Relaxed point defects in SrBaSiO4 (Pnma)

Each is one defect in a periodic cell, named by the atoms that it adds and removes. Nearby atoms may have rearranged, and its site needn't be the most stable one. Unless it was free, the lattice is the bulk crystal's, which may come from another functional.

O in place of one Sr atom (Ba16O65Si16Sr15, charge +1, atomic moments summing to 0.9 μB), loosely relaxed in r2SCAN:
112
Lattice="0 -7.5833 -10.4791 0 7.5833 -10.4791 12.2574 -7.5833 0" pbc="T T T"
O 8.065 -4.393 -20.018
O 0.157 -0.352 -19.913
O 12.143 -6.554 -19.444
Ba 2.744 -1.865 -18.512
Sr 6.209 -3.774 -18.348
Ba 9.609 -5.675 -18.174
O 0.412 -1.752 -17.218
O 10.368 -8.003 -17.147
O 7.179 -5.706 -16.965
O 0.762 1.815 -17.03
O 6.573 -1.874 -16.847
O 4.322 -3.248 -16.74
O 4.262 -0.614 -16.609
Si 5.093 -1.934 -16.107
Sr 12.246 -7.583 -15.476
Ba 8.796 -1.887 -15.54
Si 7.238 -5.696 -15.329
O 7.992 -7.031 -14.719
O 5.713 -5.691 -14.686
O 8.026 -4.379 -14.731
O 5.244 -1.974 -14.484
O 1.878 -4.286 -14.387
O 11.264 -9.587 -14.348
O 11.87 -5.618 -14.114
O 1.906 3.285 -14.059
O 1.897 0.621 -13.959
Si 1.152 -5.562 -13.616
Si 1.123 1.983 -13.435
Ba 2.668 -1.942 -13.295
Sr 6.059 -7.589 -13.145
Sr 6.109 -3.841 -13.094
Sr 6.148 -0.034 -13.129
Ba 9.563 -5.716 -12.877
Si 11.095 -1.889 -12.753
Si 11.131 -9.552 -12.719
O 10.034 -0.7 -12.392
O 10.381 -8.187 -12.182
O 10.3 -10.838 -12.12
O 10.405 -3.244 -12.099
O 1.173 -5.346 -12.019
O 0.37 -1.995 -12.007
O 0.283 5.817 -12.002
O 0.985 2.021 -11.809
O 7.051 -5.74 -11.732
O 7.055 1.865 -11.711
O 6.526 -9.49 -11.644
O 6.532 -1.928 -11.595
O 4.253 -0.586 -11.477
O 4.248 -8.155 -11.438
O 4.224 -3.237 -11.428
Si 5.05 -9.487 -10.89
Si 5.036 -1.908 -10.884
Ba 3.496 1.881 -10.661
Sr 12.149 -11.503 -10.552
Ba 3.408 -5.751 -10.625
Sr 0.023 -0.016 -10.556
Sr 0.067 3.879 -10.476
Ba 8.767 -9.465 -10.296
Ba 8.749 -1.885 -10.29
Si 7.2 -5.698 -10.107
Si 7.227 1.879 -10.089
O 8.022 -4.372 -9.569
O 7.992 -7.013 -9.5
O 8.006 0.549 -9.494
O 5.714 -5.664 -9.396
O 5.238 -9.492 -9.268
O 5.188 -1.881 -9.26
O 5.745 1.912 -9.349
O 11.361 -9.492 -9.129
O 11.82 -5.664 -9.079
O 11.335 -1.292 -9.057
O 1.853 0.58 -8.863
O 1.492 -4.452 -8.81
O 1.84 3.245 -8.808
O 2.562 -6.809 -8.272
Si 1.032 1.896 -8.309
Si 1.276 -5.874 -8.075
Ba 2.611 -1.925 -8.124
Sr 6.033 -7.546 -7.865
Sr 6.131 -3.788 -7.898
Sr 6.109 0 -7.854
Ba 9.582 -5.716 -7.727
Si 11.194 -9.488 -7.503
Si 11.18 -1.63 -7.362
O 10.366 -3.02 -7.269
O 10.408 -10.835 -6.957
O 10.378 -8.175 -6.929
O 0.415 -1.89 -6.755
O 0.814 1.873 -6.694
O 7.066 -5.667 -6.498
O 6.5 -1.908 -6.354
O 4.212 -3.259 -6.29
O 4.189 -0.613 -6.279
Si 4.981 -1.932 -5.682
Ba 3.466 1.894 -5.588
Ba 3.467 -5.741 -5.439
Sr 12.197 -3.802 -5.368
Sr 0.02 -3.793 -5.253
Sr 12.255 -7.583 -5.25
Ba 8.717 -1.872 -5.006
Si 7.213 -5.685 -4.874
O 8.023 -7.006 -4.319
O 8.007 -4.362 -4.288
O 5.725 -5.707 -4.152
O 5.106 -1.926 -4.053
O 11.331 -9.535 -3.888
O 11.873 -5.64 -3.756
O 1.93 0.665 -3.661
Ba 2.625 -1.802 -2.766
Sr 6.073 -3.815 -2.637
Ba 9.59 -5.702 -2.46
O 4.224 -3.216 -0.967

O in place of one Si atom (Ba16O65Si15Sr16, charge +2), loosely relaxed in r2SCAN:
112
Lattice="0 -7.5833 -10.4791 0 7.5833 -10.4791 12.2574 -7.5833 0" pbc="T T T"
O 7.902 -4.349 -19.977
Ba 2.684 -1.965 -18.497
Sr 6.099 -3.789 -18.315
Ba 9.603 -5.688 -18.248
O 10.434 -8.145 -17.402
O 0.901 1.881 -17.335
O 0.431 -1.937 -17.201
O 7.087 -5.681 -16.961
O 6.538 -1.905 -16.814
O 4.228 -3.203 -16.675
O 4.262 -0.565 -16.693
Si 5.045 -1.888 -16.1
Ba 3.465 -5.686 -15.911
Sr 12.254 -7.632 -15.715
Ba 8.809 -1.894 -15.516
Si 7.234 -5.684 -15.335
O 8.028 -7.01 -14.76
O 8.028 -4.362 -14.753
O 5.74 -5.686 -14.618
O 5.197 -1.89 -14.479
O 11.351 -9.446 -14.326
O 11.878 -5.687 -14.3
O 1.903 -4.365 -14.062
O 1.899 0.573 -14.128
O 1.898 3.219 -14.128
Si 1.137 -5.689 -13.453
Si 1.102 1.895 -13.55
Ba 2.672 -1.9 -13.298
Sr 6.154 -7.592 -13.105
Sr 6.154 -3.785 -13.099
Sr 6.143 -0.014 -13.086
Ba 9.621 -5.688 -12.909
Si 11.186 -9.452 -12.702
Si 11.185 -1.928 -12.705
O 10.345 -10.746 -12.154
O 10.342 -0.634 -12.158
O 10.422 -8.119 -12.113
O 10.423 -3.261 -12.116
O 0.414 -1.936 -11.971
O 0.412 5.724 -11.973
O 0.935 1.894 -11.927
O 1.092 -5.689 -11.817
O 7.057 -5.691 -11.701
O 6.979 1.892 -11.686
O 6.537 -9.47 -11.562
O 6.537 -1.904 -11.562
O 4.244 -8.145 -11.437
O 4.244 -3.227 -11.429
O 4.242 -0.581 -11.443
Si 5.04 -9.471 -10.856
Si 5.041 -1.899 -10.855
Ba 3.569 -5.688 -10.728
Ba 3.45 1.897 -10.696
Sr 12.185 -15.104 -10.494
Sr 12.188 -11.441 -10.49
Sr 0.037 -0.002 -10.479
Sr 0.037 3.79 -10.481
Ba 8.812 -9.496 -10.266
Ba 8.812 -1.879 -10.269
O 10.759 -13.272 -10.07
Si 7.236 -5.689 -10.081
Si 7.138 1.894 -10.068
O 8.035 -7.012 -9.508
O 8.037 -4.366 -9.513
O 7.903 0.556 -9.492
O 5.748 -5.687 -9.345
O 5.653 1.896 -9.337
O 5.165 -9.463 -9.229
O 5.165 -1.9 -9.228
O 11.396 -9.48 -9.089
O 11.396 -1.898 -9.088
O 11.878 -5.688 -8.978
O 1.908 0.578 -8.792
O 1.907 3.213 -8.793
O 1.884 -6.856 -8.666
O 1.897 -4.515 -8.64
O 1.12 -5.687 -8.271
Si 1.093 1.896 -8.225
Ba 2.684 -1.825 -8.012
Sr 6.168 -7.589 -7.845
Sr 6.169 -3.782 -7.85
Sr 6.1 0.003 -7.827
Ba 9.619 -5.689 -7.68
Si 11.21 -9.467 -7.47
Si 11.209 -1.91 -7.47
O 10.435 -10.816 -6.924
O 10.378 -8.167 -6.898
O 10.377 -3.21 -6.896
O 0.431 -1.858 -6.722
O 0.907 1.896 -6.604
O 7.089 -5.683 -6.441
O 6.538 -1.887 -6.335
O 4.262 -3.226 -6.216
O 4.23 -0.587 -6.189
Si 5.046 -1.906 -5.619
Ba 3.529 -5.685 -5.445
Sr 12.227 -7.557 -5.188
Sr 12.226 -3.821 -5.185
Sr -0.001 -3.746 -5.24
Ba 8.808 -1.9 -5.035
Si 7.252 -5.686 -4.816
O 8.045 -7.008 -4.238
O 8.047 -4.368 -4.232
O 5.749 -5.687 -4.113
O 5.2 -1.908 -3.998
O 11.352 -9.516 -3.849
O 11.869 -5.688 -3.608
O 1.902 0.572 -3.585
Ba 2.671 -1.893 -2.822
Sr 6.144 -3.78 -2.602
Ba 9.622 -5.689 -2.155
O 4.241 -3.207 -0.96

O in place of one Si atom (Ba16O65Si15Sr16, charge -2), loosely relaxed in r2SCAN:
112
Lattice="0 -7.5833 -10.4791 0 7.5833 -10.4791 12.2574 -7.5833 0" pbc="T T T"
O 7.866 -4.354 -20.005
Ba 2.677 -1.926 -18.539
Ba 9.752 -5.678 -18.384
Sr 6.168 -3.781 -18.29
O 10.343 -8.177 -17.396
O 0.391 -1.905 -17.193
O 7.156 -5.673 -16.94
O 0.726 1.984 -16.939
O 6.545 -1.875 -16.795
O 4.284 -3.242 -16.67
O 4.236 -0.588 -16.685
Si 5.041 -1.898 -16.099
Ba 3.464 -5.686 -15.953
Sr 12.216 -11.37 -15.662
Sr 12.196 -7.529 -15.736
Sr 12.177 -3.782 -15.664
Ba 8.798 -1.866 -15.481
Si 7.267 -5.678 -15.316
O 8.055 -7.003 -14.724
O 8.015 -4.345 -14.695
O 5.749 -5.704 -14.637
O 5.171 -1.911 -14.474
O 11.329 -9.445 -14.297
O 1.913 -4.347 -14.154
O 11.838 -5.683 -14.128
O 1.878 0.574 -14.083
O 1.882 3.234 -14.053
Si 1.15 -5.662 -13.498
Si 1.102 1.899 -13.482
Ba 2.644 -1.889 -13.285
Sr 6.18 -7.607 -13.126
Sr 6.095 -3.81 -13.086
Sr 6.094 0.013 -13.134
Ba 9.594 -5.683 -12.849
Si 11.184 -9.457 -12.669
Si 11.161 -1.893 -12.666
O 10.342 -10.74 -12.117
O 10.427 -8.111 -12.084
O 10.42 -3.257 -12.1
O 10.296 -0.628 -12.114
O 0.419 -1.929 -11.957
O 0.396 5.739 -11.963
O 1.136 -5.636 -11.882
O 0.996 1.887 -11.849
O 7.033 -5.699 -11.69
O 6.839 1.893 -11.666
O 6.604 -9.536 -11.646
O 6.536 -1.891 -11.607
O 4.368 -8.176 -11.527
O 4.245 -3.203 -11.439
O 4.239 -0.565 -11.435
Si 5.121 -9.497 -10.901
Si 5.05 -1.886 -10.871
Ba 3.534 -5.785 -10.702
Ba 3.48 1.902 -10.679
Sr 0.045 -0.018 -10.475
Sr 0.046 3.817 -10.481
Sr 0.044 -7.469 -10.379
Sr 0.021 -3.903 -10.41
Ba 8.821 -9.543 -10.257
Ba 8.808 -1.831 -10.27
O 10.809 -13.246 -10.111
Si 7.229 -5.693 -10.068
Si 7.066 1.896 -10.05
O 8.03 -7.021 -9.512
O 8.038 -4.363 -9.525
O 7.859 0.558 -9.523
O 5.292 -9.475 -9.279
O 5.758 -5.68 -9.316
O 2.201 -7.334 -9.246
O 5.214 -1.886 -9.243
O 5.611 1.901 -9.246
O 11.379 -9.454 -9.058
O 11.324 -1.943 -9.068
O 11.853 -5.689 -8.997
O 2.038 -4.409 -8.804
O 1.881 0.563 -8.789
O 1.887 3.199 -8.818
O 1.642 -5.671 -8.207
Si 1.071 1.891 -8.246
Ba 2.662 -1.882 -8.04
Sr 6.122 -7.582 -7.84
Sr 6.158 -3.787 -7.845
Sr 6.169 0.008 -7.805
Ba 9.61 -5.685 -7.667
Si 11.189 -9.449 -7.439
Si 11.164 -1.917 -7.449
O 10.354 -10.761 -6.905
O 10.391 -8.122 -6.867
O 10.365 -3.235 -6.85
O 0.412 -1.871 -6.693
O 0.882 1.903 -6.624
O 7.133 -5.69 -6.483
O 6.54 -1.9 -6.317
O 4.244 -3.216 -6.241
O 4.241 -0.578 -6.231
Ba 3.281 -5.687 -5.642
Si 5.029 -1.901 -5.64
Sr 12.214 -7.556 -5.17
Ba 8.81 -1.917 -4.999
Si 7.214 -5.693 -4.844
O 7.98 -7.023 -4.251
O 7.968 -4.351 -4.258
O 5.679 -5.702 -4.21
O 5.148 -1.889 -4.017
O 11.302 -9.458 -3.814
O 11.87 -5.669 -3.633
O 1.913 0.59 -3.639
Ba 2.648 -1.874 -2.765
Sr 6.075 -3.828 -2.677
Ba 9.619 -5.685 -2.052
O 4.268 -3.22 -0.957

O in place of one Si atom (Ba16O65Si15Sr16, charge -4), loosely relaxed in r2SCAN:
112
Lattice="0 -7.5833 -10.4791 0 7.5833 -10.4791 12.2574 -7.5833 0" pbc="T T T"
O 7.841 -4.358 -19.98
Ba 2.637 -1.918 -18.528
Ba 9.749 -5.71 -18.368
Sr 6.164 -3.791 -18.264
O 10.329 -8.206 -17.382
O 0.363 -1.959 -17.17
O 7.136 -5.714 -16.956
O 6.548 -1.885 -16.765
O 0.871 1.847 -16.797
O 4.248 -0.609 -16.666
O 4.313 -3.275 -16.628
Si 5.04 -1.916 -16.064
Ba 3.46 -5.687 -15.918
Sr 0.013 0.023 -15.702
Sr 0.007 3.69 -15.734
Sr 12.185 -11.385 -15.635
Ba 8.804 -1.886 -15.447
Si 7.275 -5.707 -15.337
O 8.078 -4.389 -14.76
O 8.042 -7.033 -14.734
O 5.773 -5.685 -14.628
O 5.165 -1.917 -14.441
O 11.191 -9.456 -14.327
O 11.878 -5.72 -14.068
O 1.867 -4.39 -14.141
O 1.931 0.517 -13.927
O 1.928 3.201 -13.94
Si 1.097 -5.714 -13.508
Si 1.129 1.859 -13.406
Sr 6.171 -7.575 -13.086
Sr 6.247 -3.792 -13.1
Sr 6.062 0.014 -13.131
Ba 2.659 -2.056 -12.986
Ba 9.618 -5.71 -12.877
Si 11.052 -9.455 -12.702
Si 11.121 -1.962 -12.693
O 10.196 -10.734 -12.156
O 10.235 -0.692 -12.187
O 10.321 -8.113 -12.077
O 10.379 -3.308 -12.086
O 0.284 -1.926 -12.032
O 0.344 5.687 -11.979
O 1.041 -5.714 -11.905
O 0.972 1.863 -11.771
O 6.617 -9.537 -11.652
O 7.123 -5.705 -11.665
O 6.686 -1.821 -11.645
O 6.824 1.892 -11.643
O 4.419 -8.156 -11.517
O 4.548 -3.262 -11.533
O 4.336 -0.611 -11.359
Si 5.142 -9.479 -10.884
Si 5.212 -1.926 -10.875
Ba 3.472 1.874 -10.691
Ba 3.345 -5.715 -10.495
Sr 0.041 -0.09 -10.459
Sr 0.023 3.798 -10.46
Sr 12.201 -11.457 -10.448
Sr 0.043 -7.53 -10.388
Ba 8.767 -9.539 -10.217
Ba 8.82 -1.833 -10.214
O 10.753 -13.316 -10.092
O 2.248 -3.235 -10.117
Si 7.241 -5.697 -10.038
Si 7.05 1.89 -10.026
O 8.027 -7.027 -9.456
O 8.043 -4.372 -9.467
O 7.837 0.552 -9.502
O 2.146 -7.627 -9.431
O 5.36 -9.478 -9.266
O 5.76 -5.691 -9.314
O 5.406 -1.947 -9.254
O 5.59 1.893 -9.229
O 11.249 -9.432 -9.045
O 11.832 -5.724 -8.984
O 1.863 -4.131 -8.952
O 11.288 -1.998 -9.042
O 1.875 0.561 -8.805
O 1.865 3.182 -8.825
Si 1.058 1.873 -8.248
Ba 2.653 -1.871 -8.01
Sr 6.1 -7.591 -7.824
Sr 6.146 -3.815 -7.808
Sr 6.153 -0.022 -7.803
Ba 9.604 -5.713 -7.64
Si 11.133 -9.473 -7.422
Si 11.142 -1.953 -7.423
O 10.33 -10.802 -6.886
O 10.33 -8.158 -6.812
O 10.332 -3.266 -6.822
O 0.363 -1.876 -6.708
O 0.874 1.88 -6.623
O 7.13 -5.714 -6.454
O 6.535 -1.917 -6.298
O 4.248 -3.216 -6.184
O 4.286 -0.551 -6.161
Ba 3.259 -5.72 -5.563
Si 5.035 -1.901 -5.594
Sr 12.195 -7.612 -5.168
Ba 8.778 -1.927 -4.998
Si 7.222 -5.704 -4.817
O 7.985 -7.032 -4.222
O 5.696 -5.695 -4.176
O 7.984 -4.367 -4.239
O 5.163 -1.891 -3.971
O 11.292 -9.558 -3.838
O 11.822 -5.713 -3.667
O 1.871 0.55 -3.667
Sr 6.086 -3.821 -2.653
Ba 2.651 -1.847 -2.644
Ba 9.616 -5.727 -2.018
O 4.292 -3.219 -0.912

O in place of one Si atom (Ba16O65Si15Sr16, charge -6), loosely relaxed in r2SCAN:
112
Lattice="0 -7.5833 -10.4791 0 7.5833 -10.4791 12.2574 -7.5833 0" pbc="T T T"
O 7.894 -4.38 -20.005
Ba 2.642 -1.911 -18.631
Ba 9.921 -5.69 -18.302
Sr 6.237 -3.749 -18.271
O 10.25 -8.282 -17.468
O 0.37 -1.897 -17.24
O 6.946 -5.662 -16.955
O 0.143 1.868 -17.046
O 6.515 -1.816 -16.782
O 4.318 -3.279 -16.702
O 4.185 -0.616 -16.72
Si 4.997 -1.906 -16.102
Ba 3.542 -5.703 -15.872
Sr 12.221 -11.376 -15.683
Sr 12.166 -7.577 -15.697
Sr 12.239 -3.877 -15.648
Si 7.222 -5.687 -15.36
Ba 8.739 -1.86 -15.419
O 8.15 -6.957 -14.937
O 7.969 -4.334 -14.779
O 11.061 -9.587 -14.495
O 5.802 -5.807 -14.515
O 5.12 -1.934 -14.477
O 1.848 -4.286 -14.119
O 11.92 -5.736 -14.025
O 1.908 0.477 -14.02
O 1.946 3.158 -13.94
Si 1.118 -5.614 -13.469
Si 1.182 1.81 -13.388
Sr 6.116 -3.848 -13.081
Sr 6.02 -0.025 -13.141
Sr 6.667 -7.68 -12.965
Ba 9.627 -5.732 -13.026
Si 10.687 -9.423 -12.912
Ba 2.415 -1.959 -12.751
O 9.42 -8.397 -12.71
Si 11.036 -1.99 -12.696
O 10.23 -10.828 -12.201
O 12.032 -8.954 -12.157
O 10.29 -3.333 -12.109
O 10.206 -0.697 -12.139
O 0.262 5.608 -12.02
O 1.097 -5.557 -11.858
O 7.348 -5.592 -11.714
O 6.62 -1.891 -11.652
O 1.081 1.773 -11.749
O 6.772 1.909 -11.662
O 6.679 -9.755 -11.618
O 4.753 -8.055 -11.468
O 4.424 -3.279 -11.45
O 4.353 -0.578 -11.395
Si 5.146 -1.929 -10.872
Si 5.256 -9.479 -10.846
Sr 12.117 -11.299 -10.63
Ba 3.515 1.903 -10.629
Sr 12.255 -3.871 -10.482
Ba 3.44 -5.77 -10.364
O 1.751 -2.293 -10.281
Ba 8.786 -9.59 -10.243
Ba 8.746 -1.893 -10.174
Sr 0.41 -0.298 -10.172
O 10.84 -13.232 -10.096
O 2.187 -8.085 -10.104
Si 7.414 -5.68 -10.087
Si 7.06 1.898 -10.047
O 7.818 0.532 -9.559
O 8.192 -7.036 -9.545
O 5.917 -5.752 -9.478
O 8.155 -4.377 -9.416
O 5.346 -1.933 -9.257
O 5.448 -9.454 -9.228
O 5.619 1.94 -9.223
O 11.291 -2.023 -9.105
O 11.126 -9.452 -8.973
O 11.965 -5.818 -8.915
O 1.863 3.25 -8.798
O 2.131 0.648 -8.597
Si 1.172 1.901 -8.161
O 3.583 -4.852 -8.022
Ba 2.738 -2.236 -7.988
Sr 6.043 -7.507 -7.841
Sr 5.83 -3.957 -7.815
Sr 6.085 -0.018 -7.834
Ba 9.647 -5.732 -7.643
Si 11.14 -1.979 -7.482
Si 11.089 -9.468 -7.349
O 10.408 -3.33 -6.884
O 10.238 -10.741 -6.77
O 10.39 -8.111 -6.71
O 0.361 -1.935 -6.719
O 7.168 -5.747 -6.453
O 0.952 1.929 -6.542
O 6.471 -1.958 -6.428
O 4.29 -0.544 -6.117
O 4.248 -3.186 -5.741
Ba 3.297 -5.67 -5.613
Si 5.099 -1.833 -5.498
Ba 8.667 -1.937 -5.102
Sr 0.037 -0.039 -5.136
Si 7.201 -5.722 -4.817
O 7.977 -7.021 -4.172
O 5.652 -5.771 -4.233
O 7.899 -4.37 -4.211
O 5.511 -1.686 -3.93
O 11.187 -9.533 -3.842
O 11.844 -5.695 -3.626
O 1.91 0.645 -3.587
Sr 5.907 -3.821 -2.749
Ba 2.662 -1.531 -2.216
Ba 9.533 -5.726 -2.03
O 4.266 -3.135 -0.832
Sr 12.207 -7.558 -0.017

O in place of one Si atom (Ba16O65Si15Sr16, charge +1, atomic moments summing to 0.8 μB), loosely relaxed in r2SCAN:
112
Lattice="0 -7.5833 -10.4791 0 7.5833 -10.4791 12.2574 -7.5833 0" pbc="T T T"
O 7.958 -4.357 -19.959
Ba 2.687 -1.964 -18.503
Sr 6.115 -3.79 -18.323
Ba 9.539 -5.689 -18.121
O 10.452 -8.126 -17.398
O 0.977 1.895 -17.312
O 0.44 -1.929 -17.203
O 7.087 -5.688 -16.948
O 6.54 -1.903 -16.815
O 4.23 -3.203 -16.681
O 4.255 -0.567 -16.7
Si 5.046 -1.886 -16.104
Ba 3.47 -5.687 -15.897
Sr 0.009 -0.052 -15.709
Ba 8.798 -1.882 -15.522
Si 7.232 -5.688 -15.32
O 8.025 -7.016 -14.748
O 8.025 -4.36 -14.749
O 5.736 -5.687 -14.607
O 5.191 -1.885 -14.481
O 11.348 -9.444 -14.325
O 11.878 -5.688 -14.297
O 1.896 -4.363 -14.052
O 1.9 0.573 -14.129
O 1.898 3.218 -14.13
Si 1.12 -5.689 -13.455
Si 1.105 1.896 -13.548
Ba 2.683 -1.895 -13.293
Sr 6.155 -7.593 -13.101
Sr 6.155 -3.783 -13.101
Sr 6.153 -0.002 -13.078
Ba 9.604 -5.688 -12.909
Si 11.182 -9.449 -12.7
Si 11.182 -1.928 -12.7
O 10.358 -10.754 -12.147
O 10.422 -8.115 -12.113
O 10.421 -3.262 -12.113
O 10.357 -0.623 -12.147
O 0.415 -1.928 -11.972
O 0.415 5.717 -11.971
O 0.939 1.896 -11.925
O 1.037 -5.691 -11.816
O 7.042 -5.688 -11.695
O 7.006 1.893 -11.673
O 6.533 -9.47 -11.565
O 6.534 -1.906 -11.565
O 4.239 -8.144 -11.431
O 4.24 -3.231 -11.432
O 4.243 -0.582 -11.439
Si 5.038 -9.472 -10.856
Si 5.039 -1.903 -10.856
Ba 3.56 -5.688 -10.742
Ba 3.481 1.895 -10.684
Sr 12.199 -11.395 -10.517
Sr 0.042 0.002 -10.484
Sr 0.041 3.788 -10.484
Ba 8.796 -9.485 -10.269
Ba 8.797 -1.89 -10.268
O 10.711 -13.272 -10.054
Si 7.226 -5.688 -10.073
Si 7.172 1.894 -10.053
O 8.027 -7.01 -9.501
O 8.028 -4.365 -9.502
O 7.956 0.563 -9.476
O 5.736 -5.687 -9.335
O 5.681 1.897 -9.327
O 5.171 -9.465 -9.229
O 5.17 -1.909 -9.229
O 11.396 -9.487 -9.089
O 11.398 -1.89 -9.089
O 11.874 -5.688 -8.979
O 1.905 0.575 -8.8
O 1.905 3.215 -8.8
O 1.836 -6.862 -8.71
O 1.843 -4.513 -8.709
O 1.094 -5.688 -8.274
Si 1.095 1.895 -8.233
Ba 2.687 -1.828 -8.022
Sr 6.175 -7.588 -7.844
Sr 6.176 -3.786 -7.844
Sr 6.113 -0.001 -7.842
Ba 9.606 -5.688 -7.661
Si 11.213 -9.475 -7.468
Si 11.215 -1.9 -7.467
O 10.448 -10.832 -6.92
O 10.381 -8.175 -6.897
O 10.381 -3.199 -6.897
O 0.438 -1.865 -6.724
O 0.914 1.896 -6.61
O 7.087 -5.687 -6.44
O 6.54 -1.89 -6.335
O 4.255 -3.225 -6.22
O 4.231 -0.589 -6.199
Si 5.046 -1.906 -5.623
Ba 3.561 -5.687 -5.424
Sr 12.227 -7.56 -5.198
Sr 12.227 -3.815 -5.195
Sr 0.007 -3.74 -5.23
Ba 8.797 -1.908 -5.044
Si 7.252 -5.687 -4.814
O 8.032 -7.02 -4.244
O 8.033 -4.355 -4.244
O 5.749 -5.687 -4.105
O 5.192 -1.908 -4
O 11.349 -9.514 -3.846
O 11.863 -5.688 -3.639
O 1.895 0.569 -3.575
Ba 2.683 -1.897 -2.814
Sr 6.155 -3.791 -2.596
Ba 9.578 -5.688 -2.297
O 4.243 -3.21 -0.958
Sr 12.195 -7.565 -0.037

O in place of one Si atom (Ba16O65Si15Sr16, charge -1, atomic moments summing to 0.8 μB), loosely relaxed in r2SCAN:
112
Lattice="0 -7.5833 -10.4791 0 7.5833 -10.4791 12.2574 -7.5833 0" pbc="T T T"
O 7.852 -4.344 -20.002
Ba 2.705 -2.013 -18.513
Ba 9.679 -5.671 -18.413
Sr 6.162 -3.789 -18.286
O 10.417 -8.14 -17.408
O 0.412 -1.939 -17.225
O 0.936 2.035 -17.212
O 7.124 -5.675 -16.943
O 6.558 -1.889 -16.789
O 4.265 -0.582 -16.666
O 4.282 -3.231 -16.642
Si 5.063 -1.896 -16.077
Ba 3.463 -5.702 -15.944
Sr 0.015 0.003 -15.785
Sr 12.203 -11.38 -15.658
Ba 8.807 -1.891 -15.479
Si 7.248 -5.68 -15.319
O 8.036 -7.005 -14.729
O 8.004 -4.35 -14.703
O 5.736 -5.704 -14.627
O 5.201 -1.903 -14.453
O 11.371 -9.392 -14.334
O 11.882 -5.685 -14.284
O 1.911 -4.349 -14.147
O 1.904 0.578 -14.138
O 1.908 3.226 -14.106
Si 1.156 -5.663 -13.484
Si 1.109 1.896 -13.544
Ba 2.66 -1.906 -13.288
Sr 6.161 -7.591 -13.108
Sr 6.102 -3.824 -13.075
Sr 6.142 -0.014 -13.085
Ba 9.622 -5.683 -12.906
Si 11.196 -9.429 -12.706
Si 11.171 -1.919 -12.697
O 10.345 -10.72 -12.182
O 10.3 -0.648 -12.163
O 10.431 -8.094 -12.115
O 10.424 -3.275 -12.13
O 0.421 -1.915 -11.976
O 0.4 5.721 -11.983
O 1.157 -5.638 -11.863
O 0.948 1.884 -11.92
O 7.08 -5.702 -11.688
O 6.861 1.894 -11.664
O 6.578 -9.495 -11.606
O 6.521 -1.93 -11.573
O 4.324 -8.143 -11.473
O 4.218 -3.229 -11.404
O 4.238 -0.585 -11.428
Si 5.091 -9.473 -10.871
Si 5.032 -1.909 -10.847
Ba 3.474 1.894 -10.702
Ba 3.495 -5.763 -10.59
Sr 12.213 -11.475 -10.458
Sr 0.031 -0.013 -10.482
Sr 0.032 3.809 -10.492
Sr 12.237 -15.075 -10.446
Ba 8.826 -9.528 -10.276
Ba 8.808 -1.852 -10.284
O 10.777 -13.26 -10.14
Si 7.254 -5.695 -10.065
Si 7.064 1.898 -10.048
O 8.045 -7.023 -9.493
O 8.055 -4.366 -9.507
O 7.842 0.551 -9.518
O 5.774 -5.68 -9.321
O 5.598 1.904 -9.265
O 5.258 -9.463 -9.248
O 5.189 -1.906 -9.22
O 11.366 -9.456 -9.072
O 2.082 -7.37 -9.114
O 11.308 -1.947 -9.088
O 11.855 -5.692 -9.001
O 1.882 0.556 -8.803
O 1.89 3.185 -8.839
O 1.831 -4.403 -8.602
Si 1.073 1.883 -8.253
O 1.008 -5.494 -8.163
Ba 2.673 -1.863 -8.022
Sr 6.163 -7.588 -7.832
Sr 6.203 -3.78 -7.837
Sr 6.139 0.012 -7.804
Ba 9.619 -5.686 -7.663
Si 11.193 -9.451 -7.451
Si 11.176 -1.919 -7.467
O 10.419 -10.798 -6.905
O 10.366 -8.148 -6.871
O 10.353 -3.211 -6.852
O 0.421 -1.834 -6.711
O 0.883 1.908 -6.63
O 7.116 -5.69 -6.44
O 6.552 -1.89 -6.312
O 4.278 -3.237 -6.226
O 4.235 -0.597 -6.205
Si 5.046 -1.911 -5.624
Ba 3.513 -5.691 -5.48
Sr 12.248 -11.315 -5.227
Sr 12.199 -7.542 -5.172
Ba 8.817 -1.897 -5.004
Si 7.254 -5.692 -4.806
O 8.023 -7.023 -4.226
O 8.011 -4.351 -4.23
O 5.732 -5.702 -4.129
O 5.17 -1.905 -4
O 11.336 -9.498 -3.846
O 11.874 -5.668 -3.615
O 1.908 0.587 -3.632
Ba 2.665 -1.852 -2.764
Sr 6.123 -3.802 -2.625
Ba 9.631 -5.68 -2.078
O 4.26 -3.202 -0.944
